Relaxed structures from a DFT study of these cases:
- the reaction ZrCl2* + F* + HCl(g) → ZrCl3* + HF(g) at a top Zr atom (originally bonded to already come out onto the surface, 6.4 Å from its site, and has 6 F) on fluorinated monoclinic ZrO2(-111), with 18.0 F per nm²
- the reaction ZrCl3* + F* → Zr vacancy + ZrFCl3(g) at a top Zr atom (originally bonded to already come out onto the surface, 6.4 Å from its site, and has 6 F) on fluorinated monoclinic ZrO2(-111), with 18.0 F per nm²
- the reaction Zr* + 4 F* → Zr vacancy + ZrF4(g) at a top Zr atom (originally bonded to already come out onto the surface, 6.4 Å from its site, and has 6 F) on fluorinated monoclinic ZrO2(-111), with 18.0 F per nm²
- the reaction Zr* + 4 F* + 3 HCl(g) → Zr vacancy + ZrFCl3(g) + 3 HF(g) at a top Zr atom (originally bonded to already come out onto the surface, 6.4 Å from its site, and has 6 F) on fluorinated monoclinic ZrO2(-111), with 18.0 F per nm²
- the reaction ZrCl2* + F* + SiCl4(g) → ZrCl3* + SiFCl3(g) at a top Zr atom (originally bonded to already come out onto the surface, 6.4 Å from its site, and has 6 F) on fluorinated monoclinic ZrO2(-111), with 18.0 F per nm²
- the reaction Zr* + 4 F* + 3 SiCl4(g) → Zr vacancy + ZrFCl3(g) + 3 SiFCl3(g) at a top Zr atom (originally bonded to already come out onto the surface, 6.4 Å from its site, and has 6 F) on fluorinated monoclinic ZrO2(-111), with 18.0 F per nm²
- a top Zr atom (originally bonded to already come out onto the surface, 6.4 Å from its site, and has 6 F) carrying 2 Cl (the surface has 2 F fewer) on fluorinated monoclinic ZrO2(-111), with 18.0 F per nm²
- a top Zr atom (originally bonded to already come out onto the surface, 6.4 Å from its site, and has 6 F) carrying 3 Cl (the surface has 3 F fewer) on fluorinated monoclinic ZrO2(-111), with 18.0 F per nm²

They can include metastable forms and reference structures, such as a clean host or a free molecule. Learned potentials proposed many of the starting structures, and made any amorphous part.

A slab (Cl3F45O48Zr36), relaxed in r2SCAN+rVV10 with the first 48 atoms held:
132
Lattice="11.9703 0 0 -4.9808 11.1149 0 0 0 30" pbc="T T F"
F 9.416 1.998 6.005
F 3.769 5.708 6.004
F -1.879 9.416 6
F 6.556 1.361 6.582
F 0.907 5.067 6.582
F 7.224 8.771 6.582
F 2.499 2.951 6.812
F 8.819 6.657 6.812
F 3.168 10.36 6.813
F -0.054 2.424 6.918
F 6.268 6.127 6.92
F 0.618 9.832 6.919
F 1.662 0.015 7.116
F 7.983 3.722 7.116
F 2.332 7.427 7.116
F 10.669 0.321 7.457
F 5.018 4.027 7.457
F -0.633 7.733 7.457
Zr 9.733 2.516 7.792
Zr 4.082 6.221 7.793
Zr -1.568 9.925 7.79
O 4.276 0.652 7.855
O -1.375 4.358 7.854
O 4.945 8.062 7.856
Zr 6.382 0.217 8.083
Zr 0.73 3.923 8.081
Zr 7.05 7.628 8.082
Zr 3.832 2.529 8.253
Zr -1.818 6.235 8.253
Zr 4.502 9.94 8.254
F 8.421 0.907 8.529
F 2.77 4.612 8.528
F -2.88 8.319 8.529
Zr 0.496 0.382 8.725
Zr 6.815 4.087 8.724
Zr 1.165 7.793 8.724
F 1.828 2.098 8.913
F 8.149 5.802 8.914
F 2.499 9.507 8.915
O 5.924 2.207 8.965
O 0.273 5.912 8.964
O 6.593 9.617 8.966
O -0.662 2.122 9.224
O 5.658 5.827 9.225
O 0.008 9.533 9.225
O 8.57 3.279 9.473
O 2.92 6.984 9.473
O -2.73 10.69 9.473
O 3.849 2.997 10.207
O -1.8 6.652 10.203
O 4.529 10.415 10.188
O 6.655 0.27 10.515
O 1.009 3.924 10.517
O 7.343 7.65 10.501
O 0.219 0.289 10.833
O 6.547 4.005 10.839
O 0.894 7.709 10.835
Zr -0.064 5.72 11.14
Zr 6.222 9.418 11.117
O 4.232 0.459 11.248
Zr 5.535 2.044 11.158
O 4.909 7.869 11.197
Zr -0.267 2.355 11.287
Zr 6.038 6.07 11.324
Zr 0.368 9.795 11.325
O -1.378 4.159 11.362
Zr 2.951 7.237 11.521
O 9.739 1.754 11.619
Zr 8.607 3.586 11.558
O 4.107 5.433 11.633
O -1.576 9.154 11.612
Zr -2.699 10.984 11.558
Zr 8.425 0.188 11.723
Zr -2.873 7.563 11.75
Zr 2.779 3.841 11.817
O 2.409 9.369 12.01
O 1.75 1.902 12.079
O 8.065 5.642 12.091
O 1.707 5.661 12.32
O 7.329 1.98 12.386
O -3.998 9.361 12.375
O 4.403 2.789 12.72
O -1.136 6.646 12.675
O 5.146 10.305 12.668
F -0.206 2.571 13.381
O 6.092 6.614 13.389
O 0.478 10.227 13.428
O 3.455 7.717 13.538
O 8.775 3.797 13.645
O -2.326 11.093 13.677
F 6.229 4.102 13.823
O -3.199 7.393 13.898
O 8.107 0.055 13.959
O 2.358 3.663 14.05
F 0.923 7.551 14.042
F 0.176 0.058 14.134
Zr 2.182 9.297 14.123
F -0.011 5.06 14.347
Zr 7.772 5.519 14.281
Zr 1.496 1.771 14.368
Zr 7.974 2.209 14.627
Zr -1.134 6.931 14.641
Zr -3.5 9.365 14.629
Zr 5.111 10.833 14.614
Zr 4.466 3.436 14.72
F 6.274 8.907 14.668
F 5.868 1.6 14.794
O 3.992 5.388 14.786
O 9.903 1.66 14.939
Zr 4.859 7.19 14.864
Zr 1.863 5.576 15.038
O -1.436 8.902 14.998
Zr -0.681 10.796 15.149
F 3.404 1.742 15.355
F -2.497 5.708 15.529
F 3.989 9.265 15.487
F 7.618 3.885 15.776
F 6.49 6.26 15.829
F 1.139 9.721 15.794
O 0.498 2.088 15.97
F 2.835 7.195 15.95
F -2.868 10.842 15.965
F 0.251 6.611 16.153
F 8.131 8.455 16.279
F 5.073 3.492 16.52
F 5.966 10.865 16.461
F 2.008 4.521 16.583
F 4.567 0.124 16.964
Cl 8.181 1.234 17.072
Zr 10.837 1.889 17.054
Cl -1.52 4.101 17.697
Cl 11.488 1.041 19.131

A slab (Cl3F45O48Zr36), relaxed in r2SCAN+rVV10 with the first 48 atoms held:
132
Lattice="11.9703 0 0 -4.9808 11.1149 0 0 0 30" pbc="T T F"
F 9.416 1.998 6.005
F 3.769 5.708 6.004
F -1.879 9.416 6
F 6.556 1.361 6.582
F 0.907 5.067 6.582
F 7.224 8.771 6.582
F 2.499 2.951 6.812
F 8.819 6.657 6.812
F 3.168 10.36 6.813
F -0.054 2.424 6.918
F 6.268 6.127 6.92
F 0.618 9.832 6.919
F 1.662 0.015 7.116
F 7.983 3.722 7.116
F 2.332 7.427 7.116
F 10.669 0.321 7.457
F 5.018 4.027 7.457
F -0.633 7.733 7.457
Zr 9.733 2.516 7.792
Zr 4.082 6.221 7.793
Zr -1.568 9.925 7.79
O 4.276 0.652 7.855
O -1.375 4.358 7.854
O 4.945 8.062 7.856
Zr 6.382 0.217 8.083
Zr 0.73 3.923 8.081
Zr 7.05 7.628 8.082
Zr 3.832 2.529 8.253
Zr -1.818 6.235 8.253
Zr 4.502 9.94 8.254
F 8.421 0.907 8.529
F 2.77 4.612 8.528
F -2.88 8.319 8.529
Zr 0.496 0.382 8.725
Zr 6.815 4.087 8.724
Zr 1.165 7.793 8.724
F 1.828 2.098 8.913
F 8.149 5.802 8.914
F 2.499 9.507 8.915
O 5.924 2.207 8.965
O 0.273 5.912 8.964
O 6.593 9.617 8.966
O -0.662 2.122 9.224
O 5.658 5.827 9.225
O 0.008 9.533 9.225
O 8.57 3.279 9.473
O 2.92 6.984 9.473
O -2.73 10.69 9.473
O 3.849 2.991 10.199
O -1.792 6.673 10.192
O 4.538 10.411 10.194
O 6.667 0.249 10.496
O 0.982 3.918 10.497
O 7.34 7.663 10.511
O 0.221 0.3 10.831
O 6.552 3.995 10.82
O 0.893 7.713 10.839
Zr 5.566 2.02 11.106
Zr -0.089 5.726 11.137
Zr 6.228 9.407 11.117
O 4.251 0.467 11.243
O 4.903 7.862 11.196
Zr -0.287 2.351 11.288
Zr 0.384 9.781 11.326
O -1.402 4.156 11.389
Zr 6.025 6.064 11.384
Zr 2.959 7.24 11.54
Zr -2.69 11.01 11.547
O 9.729 1.752 11.635
Zr 8.586 3.569 11.577
O -1.573 9.179 11.596
Zr 8.424 0.173 11.73
O 4.099 5.417 11.657
Zr -2.863 7.606 11.719
Zr 2.736 3.855 11.763
O 8.116 5.653 12.028
O 2.456 9.339 12.015
O 1.746 1.921 12.088
O 1.681 5.654 12.291
O 7.302 1.951 12.363
O -3.98 9.42 12.373
O 4.394 2.782 12.685
O -1.154 6.65 12.661
O 5.163 10.292 12.678
F -0.177 2.626 13.369
F 6.138 4.38 13.393
O 6.165 6.786 13.386
O 0.479 10.146 13.389
O 3.381 7.562 13.609
O 2.701 0.065 13.67
O 8.571 3.773 13.734
O 8.103 0.029 13.922
O -3.173 7.464 13.858
O 2.425 3.717 13.962
F 0.875 7.541 13.996
Zr 7.788 5.636 14.144
Zr 2.189 9.223 14.125
F 0.193 0.129 14.181
F 0 5.088 14.34
Zr 1.543 1.858 14.37
Zr 4.629 3.447 14.507
F 5.754 1.384 14.575
Zr -1.136 6.977 14.634
Zr -3.479 9.437 14.62
Zr 5.118 10.763 14.608
Zr 7.926 2.093 14.696
F 6.319 8.963 14.707
O 9.918 1.579 14.819
Zr 1.909 5.633 14.937
O 4.094 5.293 14.999
O -1.445 8.961 14.984
Zr 4.903 7.168 15.077
Zr -0.646 10.842 15.1
F 3.475 1.937 15.41
F 3.928 9.278 15.424
F -2.5 5.734 15.486
F 6.463 3.412 15.592
F 6.633 6.003 15.747
F 1.102 9.691 15.764
O 0.42 2.349 15.889
F 2.719 7.223 15.935
F -2.877 11.003 15.925
F 0.2 6.647 16.135
F 9.081 3.39 16.251
F -3.761 8.501 16.264
F 1.905 4.584 16.498
Zr 10.661 2.22 16.762
F 4.59 0.196 16.918
Cl 7.934 0.914 16.915
F 5.176 7.655 16.893
Cl 6.074 10.877 17.051
Cl -1.011 3.009 18.945

A slab (Cl3F45O48Zr36), relaxed in r2SCAN+rVV10 with the first 48 atoms held:
132
Lattice="11.9703 0 0 -4.9808 11.1149 0 0 0 30" pbc="T T F"
F 9.416 1.998 6.005
F 3.769 5.708 6.004
F -1.879 9.416 6
F 6.556 1.361 6.582
F 0.907 5.067 6.582
F 7.224 8.771 6.582
F 2.499 2.951 6.812
F 8.819 6.657 6.812
F 3.168 10.36 6.813
F -0.054 2.424 6.918
F 6.268 6.127 6.92
F 0.618 9.832 6.919
F 1.662 0.015 7.116
F 7.983 3.722 7.116
F 2.332 7.427 7.116
F 10.669 0.321 7.457
F 5.018 4.027 7.457
F -0.633 7.733 7.457
Zr 9.733 2.516 7.792
Zr 4.082 6.221 7.793
Zr -1.568 9.925 7.79
O 4.276 0.652 7.855
O -1.375 4.358 7.854
O 4.945 8.062 7.856
Zr 6.382 0.217 8.083
Zr 0.73 3.923 8.081
Zr 7.05 7.628 8.082
Zr 3.832 2.529 8.253
Zr -1.818 6.235 8.253
Zr 4.502 9.94 8.254
F 8.421 0.907 8.529
F 2.77 4.612 8.528
F -2.88 8.319 8.529
Zr 0.496 0.382 8.725
Zr 6.815 4.087 8.724
Zr 1.165 7.793 8.724
F 1.828 2.098 8.913
F 8.149 5.802 8.914
F 2.499 9.507 8.915
O 5.924 2.207 8.965
O 0.273 5.912 8.964
O 6.593 9.617 8.966
O -0.662 2.122 9.224
O 5.658 5.827 9.225
O 0.008 9.533 9.225
O 8.57 3.279 9.473
O 2.92 6.984 9.473
O -2.73 10.69 9.473
O 3.823 2.963 10.22
O -1.796 6.614 10.201
O 4.53 10.398 10.184
O 6.618 0.249 10.504
O 7.348 7.66 10.496
O 0.988 3.912 10.556
O 0.237 0.286 10.816
O 6.542 4.009 10.837
O 0.895 7.701 10.848
Zr -0.06 5.7 11.141
Zr 6.233 9.425 11.129
Zr 5.485 2.053 11.162
O 4.927 7.881 11.234
Zr -0.316 2.298 11.347
Zr 6.038 6.082 11.311
O 4.222 0.468 11.356
Zr 0.388 9.782 11.373
O 9.653 1.747 11.539
Zr 8.592 3.576 11.533
O -1.365 4.111 11.506
O 4.085 5.445 11.538
Zr 2.965 7.245 11.531
Zr -2.702 10.947 11.548
O -1.572 9.156 11.582
Zr 8.394 0.153 11.68
Zr -2.859 7.573 11.726
Zr 2.806 3.879 11.839
O 8.117 5.642 12.007
O 2.46 9.35 12.02
O 1.767 1.933 12.101
O 7.254 1.972 12.337
O 1.713 5.662 12.363
O -3.987 9.383 12.371
O -1.147 6.622 12.642
O 5.17 10.344 12.656
O 4.51 2.975 12.778
O -0.402 1.546 13.399
O 6.072 6.401 13.363
O 0.525 10.193 13.429
O 3.399 7.567 13.556
O 8.558 3.749 13.663
O -2.432 11.098 13.721
O 8.133 0.131 13.88
O -3.187 7.37 13.857
F 0.875 7.585 13.942
O 2.297 3.636 14
Zr 7.76 5.578 14.143
Zr 1.437 1.707 14.173
Zr 2.28 9.24 14.152
F 0.025 5.024 14.282
Zr 10.306 0.094 14.464
Zr 7.681 2.093 14.454
Zr -1.132 6.851 14.619
F 6.41 8.794 14.558
F 5.616 1.454 14.687
F 6.373 3.86 14.657
Zr -3.423 9.268 14.748
O 4.019 5.41 14.845
Zr 1.93 5.756 14.809
Zr 4.295 3.44 14.881
O -1.355 8.821 14.886
F -4.61 11.004 15.041
O 9.553 1.84 15.137
Zr 4.924 7.265 15.059
F 4.154 9.416 15.17
Zr -0.628 10.767 15.207
F 3.234 1.694 15.41
F 9.466 5.575 15.452
F 6.675 6.154 15.76
F 2.671 7.48 15.792
F 1.195 9.734 15.792
F 0.272 6.603 16.072
F -2.488 10.533 16.173
F 8.251 8.275 16.342
F 2.095 4.719 16.4
Cl 0.412 2.406 16.474
F 5.39 11.109 16.57
F 4.813 3.357 16.702
F 4.79 0.257 16.944
F 5.01 7.616 16.911
Cl 7.435 1.909 17.034
Zr 9.967 2.001 17.259
F 9.895 3.871 17.487
Cl 10.106 1.207 19.444

A slab (Cl3F45O48Zr36), relaxed in r2SCAN+rVV10 with the first 48 atoms held:
132
Lattice="11.9703 0 0 -4.9808 11.1149 0 0 0 30" pbc="T T F"
F 9.416 1.998 6.005
F 3.769 5.708 6.004
F -1.879 9.416 6
F 6.556 1.361 6.582
F 0.907 5.067 6.582
F 7.224 8.771 6.582
F 2.499 2.951 6.812
F 8.819 6.657 6.812
F 3.168 10.36 6.813
F -0.054 2.424 6.918
F 6.268 6.127 6.92
F 0.618 9.832 6.919
F 1.662 0.015 7.116
F 7.983 3.722 7.116
F 2.332 7.427 7.116
F 10.669 0.321 7.457
F 5.018 4.027 7.457
F -0.633 7.733 7.457
Zr 9.733 2.516 7.792
Zr 4.082 6.221 7.793
Zr -1.568 9.925 7.79
O 4.276 0.652 7.855
O -1.375 4.358 7.854
O 4.945 8.062 7.856
Zr 6.382 0.217 8.083
Zr 0.73 3.923 8.081
Zr 7.05 7.628 8.082
Zr 3.832 2.529 8.253
Zr -1.818 6.235 8.253
Zr 4.502 9.94 8.254
F 8.421 0.907 8.529
F 2.77 4.612 8.528
F -2.88 8.319 8.529
Zr 0.496 0.382 8.725
Zr 6.815 4.087 8.724
Zr 1.165 7.793 8.724
F 1.828 2.098 8.913
F 8.149 5.802 8.914
F 2.499 9.507 8.915
O 5.924 2.207 8.965
O 0.273 5.912 8.964
O 6.593 9.617 8.966
O -0.662 2.122 9.224
O 5.658 5.827 9.225
O 0.008 9.533 9.225
O 8.57 3.279 9.473
O 2.92 6.984 9.473
O -2.73 10.69 9.473
O 3.833 2.965 10.205
O -1.806 6.616 10.204
O 4.523 10.374 10.192
O 6.624 0.233 10.517
O 0.987 3.931 10.539
O 7.338 7.658 10.509
O 0.243 0.283 10.818
O 6.537 4.009 10.843
O 0.897 7.709 10.838
Zr -0.093 5.7 11.125
Zr 6.237 9.439 11.14
Zr 5.506 2.037 11.152
O 4.223 0.464 11.348
Zr 6.044 6.076 11.344
O 4.933 7.882 11.283
Zr -0.32 2.293 11.351
Zr 0.384 9.776 11.378
O 9.654 1.746 11.517
Zr 8.586 3.576 11.549
O -1.366 4.114 11.489
Zr 2.981 7.269 11.489
O 4.087 5.443 11.558
O -1.576 9.159 11.589
Zr -2.702 10.957 11.573
Zr 8.409 0.159 11.705
Zr -2.878 7.579 11.748
Zr 2.799 3.858 11.781
O 8.101 5.647 12.037
O 1.761 1.965 12.097
O 2.485 9.321 12.05
O 7.26 1.974 12.338
O 1.72 5.694 12.333
O -3.988 9.376 12.387
O -1.158 6.645 12.633
O 4.455 2.938 12.729
O 5.192 10.365 12.67
O -0.406 1.507 13.373
O 6.06 6.381 13.416
O 0.54 10.198 13.428
O 8.627 3.746 13.643
O 3.329 7.408 13.58
O -2.436 11.079 13.744
O 8.141 0.114 13.865
O -3.179 7.347 13.888
F 0.848 7.634 13.876
O 2.34 3.742 13.998
F 0.058 5.026 14.111
Zr 1.407 1.751 14.218
Zr 7.795 5.525 14.2
Zr 2.287 9.264 14.17
F 6.303 3.882 14.293
Zr 10.326 0.121 14.498
Zr 7.659 2.102 14.493
Zr 2.001 5.864 14.491
F 5.579 1.461 14.583
Zr -1.099 6.83 14.604
F 6.448 8.764 14.596
Zr 4.33 3.413 14.796
Zr -3.415 9.264 14.774
O -1.337 8.786 14.917
O 3.91 5.383 15.123
Zr 4.94 7.223 15.099
F 4.203 9.364 15.096
F -4.613 11.03 15.124
O 9.568 1.794 15.172
Zr -0.627 10.773 15.196
F 3.257 1.729 15.391
F -2.44 5.587 15.495
F 0.676 2.507 15.818
F 6.642 6.058 15.796
F 2.652 7.531 15.762
F 1.155 9.683 15.784
F 0.481 6.382 15.945
F 7.948 3.461 16.196
F -2.464 10.527 16.19
F 7.447 1.082 16.316
F 8.258 8.279 16.376
F 5.073 3.273 16.543
F 4.809 0.292 16.911
F 5.055 7.646 16.932
Cl 5.356 11.034 17.227
Zr 9.097 2.082 17.324
Cl -1.3 3.699 17.915
Cl 7.966 1.751 19.326

A slab (Cl3F45O48Zr36), relaxed in r2SCAN+rVV10 with the first 48 atoms held:
132
Lattice="11.9703 0 0 -4.9808 11.1149 0 0 0 30" pbc="T T F"
F 9.416 1.998 6.005
F 3.769 5.708 6.004
F -1.879 9.416 6
F 6.556 1.361 6.582
F 0.907 5.067 6.582
F 7.224 8.771 6.582
F 2.499 2.951 6.812
F 8.819 6.657 6.812
F 3.168 10.36 6.813
F -0.054 2.424 6.918
F 6.268 6.127 6.92
F 0.618 9.832 6.919
F 1.662 0.015 7.116
F 7.983 3.722 7.116
F 2.332 7.427 7.116
F 10.669 0.321 7.457
F 5.018 4.027 7.457
F -0.633 7.733 7.457
Zr 9.733 2.516 7.792
Zr 4.082 6.221 7.793
Zr -1.568 9.925 7.79
O 4.276 0.652 7.855
O -1.375 4.358 7.854
O 4.945 8.062 7.856
Zr 6.382 0.217 8.083
Zr 0.73 3.923 8.081
Zr 7.05 7.628 8.082
Zr 3.832 2.529 8.253
Zr -1.818 6.235 8.253
Zr 4.502 9.94 8.254
F 8.421 0.907 8.529
F 2.77 4.612 8.528
F -2.88 8.319 8.529
Zr 0.496 0.382 8.725
Zr 6.815 4.087 8.724
Zr 1.165 7.793 8.724
F 1.828 2.098 8.913
F 8.149 5.802 8.914
F 2.499 9.507 8.915
O 5.924 2.207 8.965
O 0.273 5.912 8.964
O 6.593 9.617 8.966
O -0.662 2.122 9.224
O 5.658 5.827 9.225
O 0.008 9.533 9.225
O 8.57 3.279 9.473
O 2.92 6.984 9.473
O -2.73 10.69 9.473
O 3.83 2.946 10.203
O -1.828 6.634 10.209
O 4.529 10.384 10.206
O 6.66 0.239 10.517
O 0.966 3.881 10.499
O 7.362 7.635 10.572
O 0.24 0.301 10.833
O 6.561 4.002 10.812
O 0.872 7.722 10.831
Zr 5.555 2.011 11.095
Zr -0.087 5.718 11.131
Zr 6.224 9.423 11.146
O 4.244 0.472 11.319
Zr -0.279 2.343 11.291
Zr 6.03 6.057 11.345
O 4.948 7.86 11.265
O -1.398 4.134 11.414
Zr 0.389 9.771 11.366
Zr 8.61 3.527 11.492
O 4.095 5.431 11.545
Zr 2.949 7.232 11.536
O 9.722 1.736 11.57
O -1.591 9.147 11.585
Zr -2.681 10.969 11.551
Zr 8.43 0.149 11.773
Zr 2.763 3.905 11.799
Zr -2.859 7.568 11.801
O 2.457 9.321 12.017
O 1.743 1.905 12.149
O 1.695 5.668 12.146
O 8.08 5.548 12.151
O 7.324 1.987 12.33
O -3.976 9.41 12.407
O 4.574 3.004 12.64
O -1.18 6.606 12.685
O 5.199 10.355 12.694
F -0.303 2.482 13.411
O 0.469 10.109 13.407
O 5.952 6.258 13.453
O 3.469 7.569 13.574
O 2.686 0.021 13.697
F 8.841 3.632 13.734
O 2.478 3.703 13.934
O -3.259 7.415 13.943
O 3.117 11.109 13.942
F 0.823 7.568 14.037
Zr 2.174 9.154 14.132
Zr 7.711 5.507 14.235
Zr 1.462 1.723 14.269
F 0.133 5.071 14.293
O 0.209 0.105 14.514
F 6.209 8.755 14.517
Zr 4.602 3.251 14.57
Zr -3.501 9.452 14.626
O 5.623 1.4 14.716
Zr 7.571 1.958 14.668
O 6.572 3.809 14.66
Zr -1.103 6.899 14.66
Zr 5.232 10.732 14.688
F 9.738 1.56 15.005
O -1.466 8.853 15.009
Zr 4.743 6.987 15.072
Zr -0.621 10.829 15.225
O 4.05 5.099 15.341
F -2.474 5.52 15.424
F 3.886 9.233 15.41
F 3.283 1.862 15.474
Zr 1.82 5.092 15.541
F 0.91 3.003 15.756
F 6.712 6.263 15.816
F 1.151 9.7 15.806
F 2.627 7.024 15.856
F -2.669 10.781 16.043
F 0.159 6.382 16.246
F 7.817 8.737 16.412
F 7.68 1.86 16.554
F 5.742 10.403 16.656
F 5.157 7.769 16.916
F 4.649 0.172 17.037
F 2.098 4.601 17.321
Zr 6.467 9.005 18.188
Cl -4.05 10.662 18.965
Cl 7.428 7.056 19.065
Cl 4.605 9.374 19.544

A slab (Cl3F45O48Zr36), relaxed in r2SCAN+rVV10 with the first 48 atoms held:
132
Lattice="11.9703 0 0 -4.9808 11.1149 0 0 0 30" pbc="T T F"
F 9.416 1.998 6.005
F 3.769 5.708 6.004
F -1.879 9.416 6
F 6.556 1.361 6.582
F 0.907 5.067 6.582
F 7.224 8.771 6.582
F 2.499 2.951 6.812
F 8.819 6.657 6.812
F 3.168 10.36 6.813
F -0.054 2.424 6.918
F 6.268 6.127 6.92
F 0.618 9.832 6.919
F 1.662 0.015 7.116
F 7.983 3.722 7.116
F 2.332 7.427 7.116
F 10.669 0.321 7.457
F 5.018 4.027 7.457
F -0.633 7.733 7.457
Zr 9.733 2.516 7.792
Zr 4.082 6.221 7.793
Zr -1.568 9.925 7.79
O 4.276 0.652 7.855
O -1.375 4.358 7.854
O 4.945 8.062 7.856
Zr 6.382 0.217 8.083
Zr 0.73 3.923 8.081
Zr 7.05 7.628 8.082
Zr 3.832 2.529 8.253
Zr -1.818 6.235 8.253
Zr 4.502 9.94 8.254
F 8.421 0.907 8.529
F 2.77 4.612 8.528
F -2.88 8.319 8.529
Zr 0.496 0.382 8.725
Zr 6.815 4.087 8.724
Zr 1.165 7.793 8.724
F 1.828 2.098 8.913
F 8.149 5.802 8.914
F 2.499 9.507 8.915
O 5.924 2.207 8.965
O 0.273 5.912 8.964
O 6.593 9.617 8.966
O -0.662 2.122 9.224
O 5.658 5.827 9.225
O 0.008 9.533 9.225
O 8.57 3.279 9.473
O 2.92 6.984 9.473
O -2.73 10.69 9.473
O 3.845 2.958 10.203
O -1.82 6.663 10.203
O 4.531 10.372 10.212
O 6.665 0.252 10.534
O 0.983 3.873 10.503
O 7.358 7.654 10.577
O 0.245 0.307 10.823
O 6.552 3.992 10.826
O 0.867 7.721 10.823
Zr 5.569 2.014 11.11
Zr -0.085 5.722 11.133
Zr 6.19 9.436 11.172
O 4.237 0.459 11.286
Zr -0.287 2.349 11.275
O -1.404 4.155 11.332
O 4.942 7.849 11.257
Zr 0.401 9.764 11.34
Zr 6.049 6.063 11.382
O 9.73 1.757 11.519
Zr 8.608 3.558 11.487
Zr 2.955 7.227 11.542
Zr -2.671 10.973 11.516
O 4.129 5.399 11.635
O -1.588 9.16 11.624
Zr 8.46 0.163 11.79
Zr 2.766 3.888 11.796
Zr -2.869 7.552 11.788
O 2.454 9.301 11.998
O 8.081 5.582 12.131
O 1.703 5.669 12.134
O 1.764 1.868 12.161
O 7.356 1.993 12.381
O -3.979 9.441 12.4
O 4.464 2.806 12.668
O -1.184 6.609 12.686
O 5.217 10.375 12.745
F -0.175 2.748 13.349
O 0.497 10.194 13.372
O 6.037 6.414 13.478
F 8.943 3.764 13.627
O 3.49 7.586 13.576
O 2.65 0.017 13.865
O 2.505 3.763 13.949
O -3.272 7.432 13.933
O 3.079 11.086 13.852
F 0.813 7.671 13.984
Zr 2.23 9.191 14.119
O 6.483 3.859 14.159
F 9.867 1.692 14.305
Zr 1.439 1.814 14.269
F 0.179 5.172 14.313
Zr 7.757 5.456 14.301
Zr -3.543 9.448 14.514
O 0.223 0.207 14.625
Zr 7.692 2.048 14.645
Zr 4.617 3.306 14.559
F 6.252 8.852 14.591
Zr -1.091 6.992 14.651
Zr 5.155 10.877 14.804
O 5.739 1.515 15.013
O -1.528 8.952 14.972
Zr 4.817 7.048 15.055
Zr -0.533 10.907 15.065
O 4.097 5.153 15.33
F -2.402 5.622 15.438
F 3.915 9.246 15.409
F 3.278 1.831 15.453
Zr 1.858 5.18 15.536
F 0.922 3.08 15.767
F 1.156 9.813 15.786
F 6.717 6.16 15.866
F 2.661 7.091 15.857
F 8.11 3.459 15.968
F 8.576 0.774 16.074
F 0.196 6.516 16.229
F -3.984 9.053 16.433
F 5.77 10.475 16.719
F 5.296 7.849 16.899
F -1.133 10.828 16.869
F 2.122 4.678 17.317
Zr 6.546 9.108 18.2
Cl 7.666 7.19 18.951
Cl -4.052 10.847 18.972
Cl 4.732 9.313 19.645
